Relaxed structures from a DFT study of an adatom of Na on free-standing monolayer 1T-SnS2

They can include metastable forms and reference structures, such as a clean host or a free molecule. Learned potentials proposed many of the starting structures, and made any amorphous part.

A slab (NaS72Sn36, charge +1), relaxed in r2SCAN+rVV10:
109
Lattice="21.931 0 0 -10.9655 18.9928 0 0 0 19" pbc="T T F"
S 1.834 1.069 7.091
S 5.483 1.059 7.106
S 9.132 1.062 7.102
S 12.787 1.064 7.081
S 16.448 1.073 7.067
S 20.108 1.053 7.064
S 0.02 4.21 7.072
S 3.682 4.23 7.077
S 7.317 4.224 7.106
S 10.955 4.228 7.101
S 14.595 4.237 7.068
S 18.261 4.213 7.067
S -1.828 7.377 7.07
S 1.836 7.382 7.073
S 5.495 7.387 7.092
S 9.139 7.386 7.109
S 12.783 7.393 7.102
S 16.439 7.388 7.083
S -0.001 10.549 7.068
S 3.663 10.548 7.075
S 7.317 10.542 7.093
S 10.967 10.545 7.108
S -3.663 10.552 7.082
S 14.613 10.554 7.104
S -5.492 13.722 7.101
S -1.835 13.721 7.08
S 1.83 13.72 7.067
S 5.492 13.713 7.074
S 9.145 13.69 7.079
S 12.79 13.715 7.108
S -7.319 16.888 7.108
S -3.664 16.889 7.1
S -0.004 16.889 7.081
S 3.664 16.889 7.069
S 7.331 16.872 7.072
S 10.957 16.871 7.092
Sn 14.607 0.001 8.533
Sn -1.826 3.182 8.494
Sn 1.873 3.192 8.526
Sn 16.405 3.191 8.511
Sn -3.661 6.343 8.535
Sn 0.007 6.343 8.532
Sn 3.668 6.344 8.548
Sn -1.828 9.502 8.535
Sn 1.829 9.502 8.534
Sn 7.306 12.646 8.55
Sn -0.002 12.664 8.533
Sn 3.652 12.659 8.534
Sn 1.823 15.826 8.534
Sn 5.475 15.817 8.532
Sn 9.138 15.776 8.527
Sn -10.951 18.985 8.512
Sn 7.296 18.985 8.495
Sn 3.668 0.001 8.569
Sn 7.314 0 8.572
Sn 10.961 0 8.553
Sn 5.5 3.171 8.567
Sn 9.138 3.168 8.575
Sn 12.777 3.171 8.552
Sn 7.315 6.334 8.575
Sn 10.962 6.334 8.577
Sn 14.609 6.343 8.553
Sn -5.484 9.501 8.556
Sn 5.484 9.497 8.554
Sn 9.138 9.492 8.575
Sn 12.793 9.496 8.577
Sn 10.97 12.645 8.569
Sn -7.307 12.659 8.574
Sn -3.654 12.663 8.553
Sn -9.131 15.816 8.57
Sn -5.479 15.826 8.571
Sn -1.828 15.827 8.552
S -0.02 2.105 10.003
S 3.642 2.119 10.025
S 7.309 2.109 10.042
S 10.973 2.105 10.03
S 14.634 2.112 10.002
S 18.291 2.102 9.992
S -1.827 5.259 9.989
S 1.822 5.271 10.005
S 5.475 5.279 10.031
S 9.138 5.275 10.044
S 12.801 5.271 10.028
S 16.454 5.264 10.003
S -3.647 8.435 10.01
S -0.001 8.439 10.001
S 3.647 8.445 10.014
S 7.303 8.446 10.037
S 10.966 8.442 10.045
S 14.63 8.438 10.032
S -5.475 11.605 10.029
S -1.821 11.603 10.007
S 1.826 11.609 10.001
S 5.476 11.613 10.015
S 9.132 11.613 10.032
S 12.794 11.61 10.044
S -7.312 14.776 10.041
S -3.65 14.77 10.027
S 0.006 14.77 10.007
S 3.657 14.776 10.001
S 7.312 14.78 10.006
S 10.952 14.781 10.027
S -5.486 17.939 10.04
S -1.821 17.933 10.027
S 1.837 17.935 10.008
S 5.497 17.947 9.989
S -9.159 17.951 10.02
S 9.133 17.96 10.004
Na 20.097 1.062 11.936

A slab (NaS72Sn36, charge +1), relaxed in r2SCAN+rVV10:
109
Lattice="21.931 0 0 -10.9655 18.9928 0 0 0 19" pbc="T T F"
S 1.852 1.072 7.055
S 5.497 1.066 7.079
S 9.142 1.057 7.095
S 12.791 1.056 7.097
S 16.434 1.064 7.084
S 20.076 1.071 7.056
S 0 4.206 7.105
S 3.67 4.231 7.083
S 7.319 4.228 7.089
S 10.965 4.222 7.092
S 14.612 4.227 7.089
S 18.262 4.229 7.083
S -1.825 7.383 7.107
S 1.828 7.384 7.109
S 5.485 7.391 7.101
S 9.138 7.387 7.095
S 12.792 7.386 7.092
S 16.447 7.389 7.097
S 7.309 10.549 7.102
S 10.964 10.541 7.089
S 14.622 10.549 7.095
S -3.653 10.552 7.107
S 0.002 10.551 7.115
S 3.656 10.553 7.114
S -5.485 13.721 7.101
S -1.827 13.718 7.11
S 1.829 13.717 7.115
S 5.486 13.72 7.11
S 9.137 13.699 7.084
S 12.791 13.7 7.079
S -7.325 16.892 7.099
S -3.658 16.884 7.1
S 0.002 16.882 7.107
S 3.66 16.883 7.108
S 7.325 16.891 7.107
S 10.964 16.853 7.055
Sn 0 0 8.416
Sn 3.686 0.017 8.531
Sn 18.244 0.017 8.537
Sn 1.858 3.186 8.535
Sn 5.504 3.179 8.549
Sn 16.428 3.179 8.55
Sn 20.075 3.185 8.536
Sn 10.966 12.638 8.549
Sn 9.136 15.791 8.536
Sn 12.795 15.792 8.53
Sn 7.322 0.003 8.559
Sn 10.965 0.001 8.567
Sn 14.608 0.003 8.564
Sn 9.144 3.169 8.559
Sn 12.787 3.169 8.56
Sn -3.662 6.341 8.563
Sn 0.001 6.339 8.572
Sn 3.663 6.342 8.566
Sn 7.316 6.336 8.563
Sn 10.966 6.331 8.56
Sn 14.616 6.336 8.56
Sn -5.482 9.497 8.567
Sn -1.827 9.5 8.576
Sn 1.828 9.5 8.58
Sn 5.483 9.497 8.574
Sn 9.137 9.49 8.563
Sn 12.794 9.49 8.56
Sn -7.305 12.651 8.559
Sn -3.653 12.661 8.572
Sn 0 12.662 8.581
Sn 3.653 12.661 8.581
Sn 7.306 12.65 8.568
Sn -5.476 15.825 8.564
Sn -1.825 15.827 8.572
Sn 1.826 15.826 8.577
Sn 5.477 15.824 8.574
S 0 2.074 9.986
S 3.65 2.107 10.01
S 7.307 2.111 10.024
S 10.966 2.111 10.03
S 14.625 2.113 10.026
S 18.282 2.108 10.012
S -1.828 5.261 10.027
S 1.828 5.26 10.028
S 5.482 5.272 10.027
S 9.138 5.275 10.028
S 12.794 5.276 10.028
S 16.449 5.273 10.026
S -3.655 8.438 10.038
S 0 8.436 10.045
S 3.655 8.438 10.043
S 7.312 8.441 10.035
S 10.967 8.442 10.028
S 14.62 8.442 10.03
S -5.486 11.61 10.035
S -1.83 11.607 10.045
S 1.828 11.607 10.049
S 5.486 11.609 10.044
S 9.143 11.61 10.028
S 12.791 11.61 10.024
S -7.324 14.78 10.021
S -3.661 14.776 10.038
S -0.001 14.775 10.045
S 3.66 14.776 10.046
S 7.325 14.78 10.03
S 10.967 14.78 10.011
S -5.496 17.946 10.021
S -1.831 17.94 10.035
S 1.831 17.941 10.038
S 5.496 17.947 10.028
S -9.169 17.957 9.983
S 9.17 17.957 9.987
Na 0.005 0 11.945

A slab (NaS72Sn36, net moment 1 μB), relaxed in r2SCAN+rVV10:
109
Lattice="21.931 0 0 -10.9655 18.9928 0 0 0 19" pbc="T T F"
S 1.826 1.049 7.121
S 9.134 1.043 7.123
S 5.48 1.051 7.124
S 12.788 1.055 7.123
S 16.442 1.054 7.12
S 20.1 1.054 7.123
S -0.007 4.222 7.121
S 3.681 4.234 7.099
S 7.305 4.222 7.11
S 10.966 4.225 7.115
S 14.588 4.24 7.108
S 18.272 4.225 7.126
S -1.833 7.37 7.14
S 1.822 7.384 7.123
S 5.481 7.379 7.108
S 9.137 7.385 7.112
S 12.79 7.384 7.124
S 16.444 7.389 7.139
S 7.314 10.549 7.11
S -3.666 10.554 7.149
S -0.001 10.552 7.136
S 3.641 10.553 7.118
S 10.962 10.55 7.122
S 14.629 10.556 7.143
S -5.485 13.707 7.149
S -1.834 13.714 7.144
S 1.821 13.707 7.129
S 5.48 13.713 7.119
S 9.139 13.68 7.105
S 12.794 13.712 7.137
S -7.326 16.886 7.14
S -3.654 16.882 7.138
S -0.012 16.883 7.132
S 3.665 16.889 7.127
S 7.306 16.879 7.118
S 10.968 16.878 7.124
Sn 3.664 -0.001 8.596
Sn 14.604 -0.001 8.59
Sn -1.832 3.182 8.557
Sn 1.869 3.189 8.558
Sn 5.495 3.167 8.58
Sn 9.135 3.165 8.583
Sn 12.774 3.168 8.585
Sn 16.4 3.19 8.563
Sn 0.003 6.339 8.596
Sn 3.662 6.34 8.579
Sn 7.31 6.331 8.576
Sn 10.958 6.332 8.585
Sn 14.606 6.341 8.595
Sn 18.266 6.34 8.605
Sn -5.486 9.499 8.614
Sn -1.83 9.497 8.611
Sn 1.826 9.497 8.592
Sn 5.48 9.493 8.579
Sn 9.134 9.49 8.582
Sn 12.789 9.495 8.601
Sn 7.303 12.644 8.58
Sn 10.967 12.645 8.592
Sn -7.31 12.658 8.614
Sn -3.657 12.661 8.617
Sn -0.004 12.66 8.604
Sn 3.649 12.656 8.588
Sn -5.482 15.825 8.612
Sn -1.83 15.825 8.606
Sn 1.821 15.823 8.596
Sn 5.474 15.814 8.588
Sn 9.135 15.773 8.561
Sn 12.796 15.814 8.603
Sn -10.953 18.981 8.556
Sn -3.654 18.991 8.596
Sn -0.007 18.99 8.593
Sn 7.29 18.981 8.552
S 5.481 5.275 10.045
S 9.132 5.284 10.05
S 7.313 8.434 10.047
S 7.302 14.761 10.05
S 5.492 17.942 10.049
S -0.021 2.098 10.052
S 3.661 2.112 10.052
S 7.3 2.109 10.057
S 10.968 2.107 10.057
S 14.608 2.108 10.053
S 18.29 2.096 10.053
S -1.829 5.256 10.058
S 1.832 5.279 10.051
S 12.785 5.273 10.055
S 16.439 5.278 10.062
S -3.665 8.43 10.082
S 0.011 8.429 10.071
S 3.649 8.432 10.053
S 10.95 8.434 10.058
S 14.621 8.433 10.074
S -5.485 11.605 10.085
S -1.826 11.612 10.081
S 1.829 11.603 10.064
S 5.481 11.61 10.052
S 9.131 11.603 10.051
S 12.785 11.612 10.073
S -7.325 14.77 10.081
S -3.65 14.77 10.082
S -0.006 14.768 10.071
S 3.664 14.765 10.061
S 10.963 14.763 10.059
S -9.156 17.946 10.057
S -1.83 17.94 10.067
S 1.827 17.947 10.063
S -5.488 17.953 10.072
S 9.133 17.956 10.052
Na 20.101 1.052 11.901

A slab (NaS72Sn36, net moment 1 μB), relaxed in r2SCAN+rVV10:
109
Lattice="21.931 0 0 -10.9655 18.9928 0 0 0 19" pbc="T T F"
S 1.857 1.055 7.089
S 5.503 1.065 7.132
S 16.428 1.055 7.133
S 20.074 1.073 7.095
S -0.014 4.22 7.143
S 3.685 4.24 7.128
S 7.315 4.232 7.148
S 18.266 4.238 7.133
S 10.958 10.542 7.149
S 9.136 13.682 7.129
S 12.794 13.693 7.132
S -7.329 16.894 7.147
S 7.305 16.894 7.145
S 10.98 16.857 7.089
S 9.144 1.048 7.157
S 12.788 1.058 7.16
S 10.973 4.227 7.159
S 14.601 4.231 7.152
S -1.827 7.378 7.161
S 1.829 7.387 7.159
S 5.487 7.382 7.156
S 9.141 7.385 7.158
S 12.792 7.376 7.159
S 16.445 7.39 7.16
S -3.662 10.556 7.168
S 0.007 10.557 7.169
S 3.647 10.557 7.166
S 7.316 10.55 7.157
S 14.631 10.551 7.159
S -5.483 13.707 7.16
S -1.828 13.717 7.17
S 1.827 13.709 7.17
S 5.483 13.718 7.161
S -3.646 16.888 7.159
S -0.007 16.886 7.167
S 3.664 16.887 7.162
Sn 0 0 8.445
Sn 3.687 0.017 8.58
Sn 7.323 0.002 8.619
Sn 10.965 0 8.631
Sn 14.608 0.002 8.622
Sn 18.242 0.014 8.577
Sn 1.858 3.187 8.571
Sn 5.503 3.177 8.602
Sn 9.143 3.168 8.625
Sn 12.788 3.168 8.627
Sn 16.429 3.177 8.609
Sn 20.075 3.187 8.577
Sn -3.662 6.341 8.621
Sn 0.002 6.339 8.622
Sn 3.663 6.341 8.618
Sn 7.316 6.335 8.624
Sn 10.966 6.331 8.629
Sn 14.616 6.334 8.627
Sn -5.483 9.496 8.632
Sn -1.827 9.499 8.635
Sn 1.828 9.5 8.633
Sn 5.483 9.496 8.63
Sn 9.137 9.49 8.625
Sn 12.794 9.49 8.625
Sn 10.965 12.638 8.605
Sn -7.305 12.651 8.621
Sn -3.653 12.662 8.635
Sn 0 12.662 8.638
Sn 3.653 12.661 8.634
Sn 7.305 12.651 8.619
Sn -5.477 15.825 8.622
Sn -1.825 15.826 8.634
Sn 1.826 15.826 8.635
Sn 5.478 15.823 8.625
Sn 9.135 15.79 8.572
Sn 12.796 15.791 8.577
S -0.009 2.07 10.022
S -9.17 17.956 10.024
S 9.168 17.966 10.022
S 3.659 2.101 10.059
S 7.297 2.107 10.085
S 10.973 2.107 10.098
S 14.618 2.106 10.09
S 18.298 2.098 10.061
S -1.826 5.258 10.077
S 1.83 5.271 10.077
S 5.48 5.27 10.083
S 9.137 5.284 10.096
S 12.794 5.276 10.096
S 16.452 5.281 10.089
S -3.662 8.432 10.101
S 0.009 8.43 10.101
S 3.648 8.432 10.098
S 7.319 8.437 10.097
S 10.958 8.438 10.096
S 14.628 8.437 10.098
S -5.486 11.61 10.099
S -1.829 11.615 10.106
S 1.829 11.606 10.105
S 5.487 11.617 10.098
S 9.141 11.612 10.085
S 12.789 11.62 10.086
S -7.336 14.776 10.079
S -3.653 14.772 10.1
S -0.007 14.77 10.105
S 3.669 14.771 10.102
S 7.317 14.773 10.078
S 10.977 14.776 10.059
S -1.832 17.939 10.098
S 1.832 17.949 10.101
S 5.498 17.947 10.079
S -5.497 17.959 10.079
Na 21.917 0.007 11.911

A slab (NaS72Sn36, net moment 1 μB), relaxed in r2SCAN+rVV10:
109
Lattice="21.931 0 0 -10.9655 18.9928 0 0 0 19" pbc="T T F"
S 1.832 1.056 7.109
S 5.488 1.06 7.127
S 9.139 1.05 7.137
S 12.789 1.06 7.135
S 16.442 1.055 7.117
S 20.101 1.057 7.109
S 0.001 4.227 7.113
S 3.689 4.242 7.107
S 7.312 4.23 7.135
S 10.966 4.229 7.139
S 14.586 4.241 7.115
S 18.273 4.226 7.116
S -1.828 7.373 7.133
S 1.833 7.39 7.131
S 5.491 7.384 7.136
S 9.139 7.387 7.143
S 12.788 7.383 7.14
S 16.443 7.389 7.136
S 7.318 10.547 7.137
S 10.96 10.547 7.138
S -3.663 10.555 7.14
S 0.008 10.556 7.139
S 3.65 10.556 7.14
S 14.627 10.554 7.14
S -5.483 13.708 7.136
S -1.828 13.717 7.14
S 1.828 13.709 7.14
S 5.483 13.711 7.133
S 9.138 13.676 7.11
S 12.792 13.711 7.13
S -7.323 16.89 7.126
S -3.647 16.888 7.135
S -0.006 16.888 7.139
S 3.668 16.891 7.134
S 7.306 16.879 7.114
S 10.968 16.879 7.11
Sn -1.827 3.185 8.542
Sn -10.949 18.983 8.539
Sn 7.293 18.983 8.544
Sn 3.667 0.002 8.586
Sn 7.313 0 8.6
Sn 10.961 0 8.605
Sn 14.608 0.002 8.595
Sn 1.873 3.192 8.553
Sn 5.498 3.17 8.593
Sn 9.138 3.167 8.608
Sn 12.778 3.17 8.601
Sn 16.404 3.191 8.561
Sn -3.661 6.341 8.595
Sn 0.007 6.342 8.592
Sn 3.666 6.344 8.595
Sn 7.314 6.334 8.609
Sn 10.962 6.334 8.613
Sn 14.611 6.343 8.602
Sn -5.483 9.5 8.607
Sn -1.827 9.5 8.605
Sn 1.829 9.501 8.605
Sn 5.484 9.497 8.609
Sn 9.139 9.493 8.611
Sn 12.793 9.497 8.611
Sn 7.306 12.647 8.598
Sn 10.97 12.647 8.597
Sn -7.307 12.66 8.603
Sn -3.654 12.663 8.606
Sn -0.001 12.663 8.608
Sn 3.652 12.66 8.606
Sn -9.133 15.817 8.587
Sn -5.481 15.827 8.599
Sn -1.828 15.827 8.605
Sn 1.825 15.827 8.605
Sn 5.477 15.817 8.594
Sn 9.138 15.775 8.554
S -0.019 2.099 10.038
S 18.297 2.1 10.043
S -1.827 5.256 10.048
S -9.154 17.948 10.042
S 5.501 17.948 10.049
S 9.139 17.962 10.04
S 3.659 2.11 10.05
S 7.299 2.106 10.071
S 10.975 2.106 10.075
S 14.618 2.11 10.059
S 1.829 5.279 10.053
S 5.479 5.274 10.066
S 9.137 5.284 10.08
S 12.796 5.275 10.073
S 16.448 5.279 10.06
S -3.662 8.43 10.073
S 0.008 8.43 10.071
S 3.646 8.435 10.074
S 7.317 8.438 10.08
S 10.959 8.439 10.082
S 14.63 8.436 10.078
S -5.482 11.609 10.075
S -1.828 11.614 10.076
S 1.827 11.608 10.075
S 5.484 11.619 10.075
S 9.138 11.612 10.069
S 12.792 11.62 10.074
S -7.325 14.773 10.067
S -3.651 14.771 10.073
S -0.007 14.77 10.075
S 3.668 14.772 10.072
S 7.309 14.771 10.055
S 10.968 14.772 10.053
S -1.829 17.938 10.072
S -5.49 17.951 10.065
S 1.833 17.95 10.073
Na 20.105 1.055 11.893

A slab (NaS72Sn36, charge +1), relaxed in HSE06:
109
Lattice="21.9573 0 0 -10.9787 19.0156 0 0 0 19" pbc="T T F"
S 1.829 1.075 7.094
S 5.489 1.059 7.095
S 9.15 1.057 7.098
S 12.809 1.059 7.099
S 16.467 1.074 7.097
S 20.127 1.057 7.084
S 0.015 4.219 7.096
S 3.68 4.239 7.078
S 7.324 4.228 7.09
S 10.974 4.228 7.091
S 14.618 4.238 7.08
S 18.283 4.218 7.097
S -1.829 7.387 7.104
S 1.832 7.395 7.1
S 5.493 7.399 7.092
S 9.149 7.395 7.09
S 12.805 7.399 7.091
S 16.467 7.394 7.098
S -3.658 10.562 7.104
S 0 10.562 7.106
S 3.66 10.565 7.102
S 7.318 10.559 7.092
S 10.98 10.559 7.09
S 14.638 10.564 7.098
S -5.49 13.735 7.101
S -1.829 13.733 7.105
S 1.832 13.735 7.106
S 5.491 13.733 7.1
S 9.148 13.71 7.078
S 12.806 13.733 7.095
S -7.327 16.908 7.098
S -3.66 16.904 7.101
S 0.003 16.904 7.104
S 3.668 16.907 7.104
S 7.333 16.894 7.096
S 10.963 16.895 7.094
Sn 3.673 0 8.544
Sn 7.324 -0.001 8.548
Sn 14.625 0 8.549
Sn -1.829 3.185 8.506
Sn 1.876 3.197 8.519
Sn 5.506 3.174 8.54
Sn 9.149 3.171 8.545
Sn 12.792 3.175 8.542
Sn 16.422 3.196 8.521
Sn 7.324 6.341 8.543
Sn 10.975 6.341 8.543
Sn -3.666 6.351 8.549
Sn 0.007 6.351 8.549
Sn 3.673 6.351 8.542
Sn 14.626 6.351 8.542
Sn 5.491 9.507 8.548
Sn 9.149 9.503 8.542
Sn 12.807 9.508 8.545
Sn -7.316 12.674 8.548
Sn 7.315 12.66 8.542
Sn 10.983 12.661 8.539
Sn -9.142 15.836 8.544
Sn -5.485 15.845 8.55
Sn 5.483 15.835 8.549
Sn 9.149 15.793 8.519
Sn -10.966 19.009 8.506
Sn 7.306 19.008 8.506
Sn 10.974 0 8.551
Sn -5.491 9.513 8.55
Sn -1.83 9.513 8.555
Sn 1.832 9.513 8.553
Sn -3.658 12.678 8.554
Sn -0.001 12.678 8.557
Sn 3.657 12.674 8.553
Sn -1.829 15.845 8.554
Sn 1.826 15.844 8.555
S -0.018 2.102 9.99
S 3.652 2.119 9.989
S 7.318 2.113 9.998
S 10.98 2.114 10
S 14.646 2.12 9.992
S 18.317 2.102 9.99
S -1.829 5.264 9.988
S 1.832 5.273 9.992
S 5.489 5.282 9.993
S 9.149 5.283 9.996
S 12.809 5.283 9.994
S 16.466 5.273 9.992
S -3.66 8.447 10.004
S 0 8.447 10.006
S 3.66 8.45 10.001
S 7.32 8.451 9.996
S 10.979 8.452 9.995
S 14.638 8.451 9.999
S -5.49 11.621 10.003
S -1.83 11.62 10.008
S 1.83 11.621 10.007
S 5.492 11.622 10.001
S 9.15 11.622 9.992
S 12.808 11.623 9.997
S -7.323 14.793 10
S -3.662 14.792 10.005
S 0.001 14.792 10.008
S 3.664 14.793 10.006
S 7.329 14.793 9.992
S 10.97 14.794 9.989
S -9.164 17.969 9.985
S -5.494 17.962 10
S -1.83 17.96 10.003
S 1.834 17.962 10.005
S 5.506 17.969 9.989
S 9.149 17.981 9.99
Na 20.124 1.059 11.922

A slab (NaS72Sn36, charge +1), relaxed in HSE06:
109
Lattice="21.9573 0 0 -10.9787 19.0156 0 0 0 19" pbc="T T F"
S 1.86 1.071 7.069
S 5.507 1.065 7.105
S 9.152 1.058 7.127
S 12.802 1.059 7.124
S 16.451 1.067 7.099
S 20.101 1.073 7.065
S 0 4.209 7.116
S 3.678 4.233 7.097
S 7.332 4.23 7.113
S 10.979 4.227 7.125
S 14.625 4.233 7.116
S 18.28 4.235 7.1
S -1.832 7.392 7.121
S 1.829 7.391 7.116
S 5.495 7.396 7.113
S 9.153 7.393 7.119
S 12.807 7.394 7.125
S 16.462 7.399 7.125
S -3.663 10.566 7.131
S -0.002 10.564 7.125
S 3.66 10.565 7.12
S 7.321 10.56 7.114
S 10.981 10.551 7.114
S 14.639 10.561 7.127
S -5.493 13.736 7.132
S -1.833 13.735 7.133
S 1.829 13.735 7.125
S 5.493 13.736 7.117
S 9.152 13.715 7.098
S 12.81 13.714 7.106
S -7.332 16.91 7.127
S -3.664 16.904 7.132
S -0.002 16.904 7.131
S 3.663 16.905 7.12
S 7.335 16.911 7.116
S 10.981 16.871 7.069
Sn 0 0.001 8.409
Sn 3.692 0.017 8.538
Sn 18.267 0.017 8.53
Sn 1.86 3.189 8.532
Sn 20.098 3.189 8.531
Sn 9.148 15.811 8.532
Sn 12.81 15.81 8.538
Sn 7.332 0.002 8.575
Sn 10.979 0 8.58
Sn 14.626 0.002 8.566
Sn 5.512 3.182 8.554
Sn 9.155 3.172 8.575
Sn 12.802 3.172 8.575
Sn 16.446 3.182 8.553
Sn 0 6.347 8.565
Sn 3.668 6.349 8.559
Sn 7.325 6.343 8.567
Sn 10.978 6.339 8.577
Sn 14.632 6.343 8.576
Sn 18.29 6.349 8.567
Sn -5.49 9.508 8.581
Sn -1.83 9.511 8.576
Sn 1.83 9.511 8.571
Sn 5.49 9.508 8.566
Sn 9.148 9.501 8.568
Sn 12.809 9.501 8.576
Sn -7.314 12.665 8.576
Sn -3.657 12.676 8.584
Sn 0 12.677 8.579
Sn 3.657 12.676 8.571
Sn 7.314 12.665 8.561
Sn 10.979 12.651 8.554
Sn -5.482 15.842 8.581
Sn -1.827 15.845 8.583
Sn 1.828 15.845 8.575
Sn 5.483 15.842 8.566
S -0.001 2.074 9.968
S 3.651 2.111 9.996
S 7.313 2.116 10.021
S 10.979 2.113 10.031
S 14.645 2.112 10.018
S 18.306 2.108 9.994
S -1.829 5.266 10.008
S 1.831 5.268 10.005
S 5.486 5.28 10.012
S 9.146 5.283 10.026
S 12.809 5.282 10.029
S 16.471 5.276 10.018
S -3.657 8.447 10.028
S 0.002 8.445 10.022
S 3.659 8.448 10.018
S 7.317 8.452 10.02
S 10.976 8.453 10.026
S 14.638 8.451 10.031
S -5.491 11.623 10.034
S -1.828 11.619 10.032
S 1.832 11.619 10.025
S 5.492 11.623 10.019
S 9.15 11.625 10.013
S 12.803 11.625 10.022
S -7.335 14.798 10.019
S -3.663 14.792 10.036
S 0.003 14.789 10.031
S 3.666 14.792 10.023
S 7.333 14.797 10.006
S 10.977 14.799 9.997
S -9.185 17.981 9.97
S -5.504 17.969 10.019
S -1.832 17.96 10.033
S 1.836 17.959 10.027
S 5.505 17.967 10.007
S 9.185 17.98 9.966
Na 0.013 0 11.935

A slab (NaS72Sn36, net moment 1 μB), relaxed in HSE06:
109
Lattice="21.9573 0 0 -10.9787 19.0156 0 0 0 19" pbc="T T F"
S 9.151 1.049 7.147
S 1.836 1.054 7.119
S 5.496 1.059 7.138
S 12.805 1.059 7.142
S 16.462 1.053 7.123
S 20.128 1.057 7.114
S 0 4.231 7.121
S 3.695 4.246 7.115
S 7.321 4.231 7.14
S 10.979 4.231 7.141
S 14.604 4.245 7.117
S 18.298 4.232 7.122
S -1.83 7.381 7.141
S 1.835 7.398 7.14
S 5.495 7.392 7.139
S 9.15 7.395 7.142
S 12.804 7.391 7.14
S 16.464 7.396 7.139
S -3.666 10.568 7.148
S 0.008 10.569 7.149
S 3.653 10.569 7.146
S 7.325 10.561 7.14
S 10.974 10.56 7.139
S 14.646 10.567 7.144
S -5.488 13.724 7.146
S 5.49 13.729 7.141
S 9.149 13.692 7.115
S 12.809 13.727 7.136
S -7.33 16.909 7.138
S -3.651 16.906 7.148
S 3.673 16.91 7.144
S 7.314 16.899 7.122
S 10.984 16.899 7.119
S -1.828 13.734 7.153
S 1.83 13.726 7.151
S -0.005 16.907 7.151
Sn -1.829 3.186 8.536
Sn 1.876 3.195 8.547
Sn 9.149 15.793 8.547
Sn -10.962 19.006 8.533
Sn 7.305 19.007 8.534
Sn 3.672 0.001 8.583
Sn 7.324 -0.001 8.597
Sn 10.976 -0.001 8.6
Sn 14.628 0.001 8.589
Sn 5.505 3.173 8.586
Sn 9.15 3.17 8.598
Sn 12.795 3.173 8.589
Sn 16.424 3.195 8.551
Sn -3.666 6.348 8.587
Sn 0.007 6.348 8.586
Sn 7.324 6.341 8.594
Sn 10.976 6.34 8.596
Sn 14.628 6.349 8.588
Sn 3.671 6.35 8.587
Sn -5.49 9.51 8.597
Sn -1.829 9.51 8.598
Sn 1.831 9.512 8.598
Sn 5.491 9.508 8.596
Sn 9.15 9.503 8.595
Sn 12.808 9.507 8.596
Sn -7.316 12.674 8.595
Sn -3.658 12.677 8.602
Sn 0 12.678 8.604
Sn 3.658 12.675 8.599
Sn 7.315 12.662 8.587
Sn 10.984 12.662 8.585
Sn -9.143 15.835 8.582
Sn -5.487 15.845 8.596
Sn -1.829 15.845 8.603
Sn 1.829 15.845 8.601
Sn 5.486 15.836 8.589
S -0.023 2.097 10.019
S 3.666 2.112 10.03
S 7.311 2.11 10.049
S 14.634 2.113 10.035
S 18.324 2.098 10.021
S -1.829 5.262 10.025
S 1.833 5.286 10.032
S 5.488 5.281 10.041
S 9.149 5.291 10.05
S 12.811 5.281 10.043
S 16.466 5.287 10.034
S -3.667 8.44 10.049
S 0.008 8.439 10.049
S 3.654 8.445 10.049
S 7.327 8.447 10.049
S 10.972 8.447 10.049
S 14.645 8.445 10.048
S 5.493 11.629 10.05
S 9.15 11.623 10.041
S 12.807 11.63 10.047
S -7.333 14.788 10.046
S 7.319 14.785 10.033
S 10.983 14.785 10.03
S -9.164 17.967 10.021
S -5.495 17.971 10.046
S 5.509 17.97 10.027
S 9.151 17.987 10.019
S 10.988 2.111 10.051
S -5.49 11.62 10.051
S -1.83 11.626 10.055
S 1.831 11.62 10.054
S -3.655 14.787 10.054
S -0.004 14.787 10.056
S 3.675 14.789 10.052
S -1.83 17.96 10.054
S 1.837 17.972 10.052
Na 20.127 1.056 11.886
